Relaxed crystal structures

Li2MnTiO4 (C2), relaxed in r2SCAN+U:
{"group": "C2", "cell": {"a": 5.757, "b": 5.763, "c": 5.458, "beta": 121.7}, "sites": [["Li", "2a", 0, 0, 0], ["Li", "2b", 0, 0.2577, 0.5], ["Mn", "2a", 0, 0.4989, 0], ["Ti", "2b", 0, 0.7722, 0.5], ["O", "4c", 0.2077, 0.7463, 0.9139], ["O", "4c", 0.2461, 0.9989, 0.5018]]}

Li3Mn2In3O8 (P3m1), relaxed in r2SCAN+U:
{"group": "P3m1", "cell": {"a": 3.203, "c": 20.635}, "sites": [["O", "1a", 0, 0, 0], ["In", "1b", "1/3", "2/3", 0.057], ["O", "1c", "2/3", "1/3", 0.1147], ["Li", "1a", 0, 0, 0.1769], ["O", "1b", "1/3", "2/3", 0.2407], ["In", "1c", "2/3", "1/3", 0.2977], ["O", "1a", 0, 0, 0.3554], ["Li", "1b", "1/3", "2/3", 0.4176], ["O", "1c", "2/3", "1/3", 0.4814], ["In", "1a", 0, 0, 0.5385], ["O", "1b", "1/3", "2/3", 0.5936], ["Mn", "1b", "1/3", "2/3", 0.6928], ["O", "1a", 0, 0, 0.7319], ["Mn", "1a", 0, 0, 0.8307], ["O", "1b", "1/3", "2/3", 0.8738], ["Li", "1c", "2/3", "1/3", 0.9363]]}

Li3Mn2Sc3O8 (P3m1), relaxed in r2SCAN+U:
{"group": "P3m1", "cell": {"a": 3.132, "c": 20.396}, "sites": [["O", "1a", 0, 0, 0], ["Sc", "1b", "1/3", "2/3", 0.0537], ["O", "1c", "2/3", "1/3", 0.1088], ["Li", "1a", 0, 0, 0.1719], ["O", "1b", "1/3", "2/3", 0.2381], ["Sc", "1c", "2/3", "1/3", 0.2919], ["O", "1a", 0, 0, 0.347], ["Li", "1b", "1/3", "2/3", 0.41], ["O", "1c", "2/3", "1/3", 0.4763], ["Sc", "1a", 0, 0, 0.5302], ["O", "1b", "1/3", "2/3", 0.5832], ["Mn", "1b", "1/3", "2/3", 0.6828], ["O", "1a", 0, 0, 0.7257], ["Mn", "1a", 0, 0, 0.8253], ["O", "1b", "1/3", "2/3", 0.8716], ["Li", "1c", "2/3", "1/3", 0.9339]]}

Li3Mn2In3O8 (R3m), relaxed in r2SCAN+U:
{"group": "R3m", "cell": {"a": 3.202, "c": 61.907}, "sites": [["O", "3a", 0, 0, 0], ["In", "3a", 0, 0, 0.3523], ["O", "3a", 0, 0, 0.7049], ["Li", "3a", 0, 0, 0.059], ["O", "3a", 0, 0, 0.4136], ["In", "3a", 0, 0, 0.7659], ["O", "3a", 0, 0, 0.1185], ["Li", "3a", 0, 0, 0.4725], ["O", "3a", 0, 0, 0.8271], ["In", "3a", 0, 0, 0.1795], ["O", "3a", 0, 0, 0.5312], ["Mn", "3a", 0, 0, 0.5643], ["O", "3a", 0, 0, 0.9107], ["Mn", "3a", 0, 0, 0.9435], ["O", "3a", 0, 0, 0.2913], ["Li", "3a", 0, 0, 0.6454]]}

Li3Mn2Ga3O8 (Pm), relaxed in r2SCAN+U:
{"group": "Pm", "cell": {"a": 11.33, "b": 3.128, "c": 5.091, "beta": 89.86}, "sites": [["Mn", "1a", 0, 0, 0.005], ["Ga", "1b", 0.267, 0.5, 1.0001], ["Li", "1a", 0.5005, 0, 0.0137], ["Ga", "1b", 0.7413, 0.5, 1.0021], ["Mn", "1b", 0.0961, 0.5, 0.5203], ["Li", "1a", 0.3416, 0, 0.5143], ["Ga", "1b", 0.5835, 0.5, 0.5094], ["Li", "1a", 0.8309, 0, 0.5152], ["O", "1b", 0.1065, 0.5, 0.1083], ["O", "1a", 0.3363, 0, 0.1257], ["O", "1b", 0.5919, 0.5, 0.1435], ["O", "1a", 0.8198, 0, 0.1137], ["O", "1a", 0.9911, 0, 0.6102], ["O", "1b", 0.2649, 0.5, 0.6432], ["O", "1a", 0.5118, 0, 0.6214], ["O", "1b", 0.7373, 0.5, 0.6405]]}

Li3Mn2In3O8 (P-4m2), relaxed in r2SCAN+U:
{"group": "P-4m2", "cell": {"a": 4.352, "c": 9.139}, "sites": [["Mn", "1a", 0, 0, 0], ["Mn", "1b", 0.5, 0.5, 0], ["In", "1c", 0.5, 0.5, 0.5], ["Li", "1d", 0, 0, 0.5], ["In", "2g", 0, 0.5, 0.2515], ["Li", "2g", 0, 0.5, 0.745], ["O", "2e", 0, 0, 0.2435], ["O", "2f", 0.5, 0.5, 0.2583], ["O", "2g", 0, 0.5, 0.0134], ["O", "2g", 0, 0.5, 0.4896]]}

Li3Mn2In3O8 (C222), relaxed in r2SCAN+U:
{"group": "C222", "cell": {"a": 6.172, "b": 9.128, "c": 6.192}, "sites": [["In", "2a", 0, 0, 0], ["Li", "2b", 0, 0.5, 0], ["Mn", "2c", 0.5, 0, 0.5], ["Mn", "2d", 0, 0, 0.5], ["In", "4k", 0.25, 0.25, 0.2496], ["Li", "4k", 0.25, 0.25, 0.7486], ["O", "8l", 0.25, 0.0122, 0.2494], ["O", "4g", 0, 0.2381, 0], ["O", "4h", 0, 0.2513, 0.5]]}
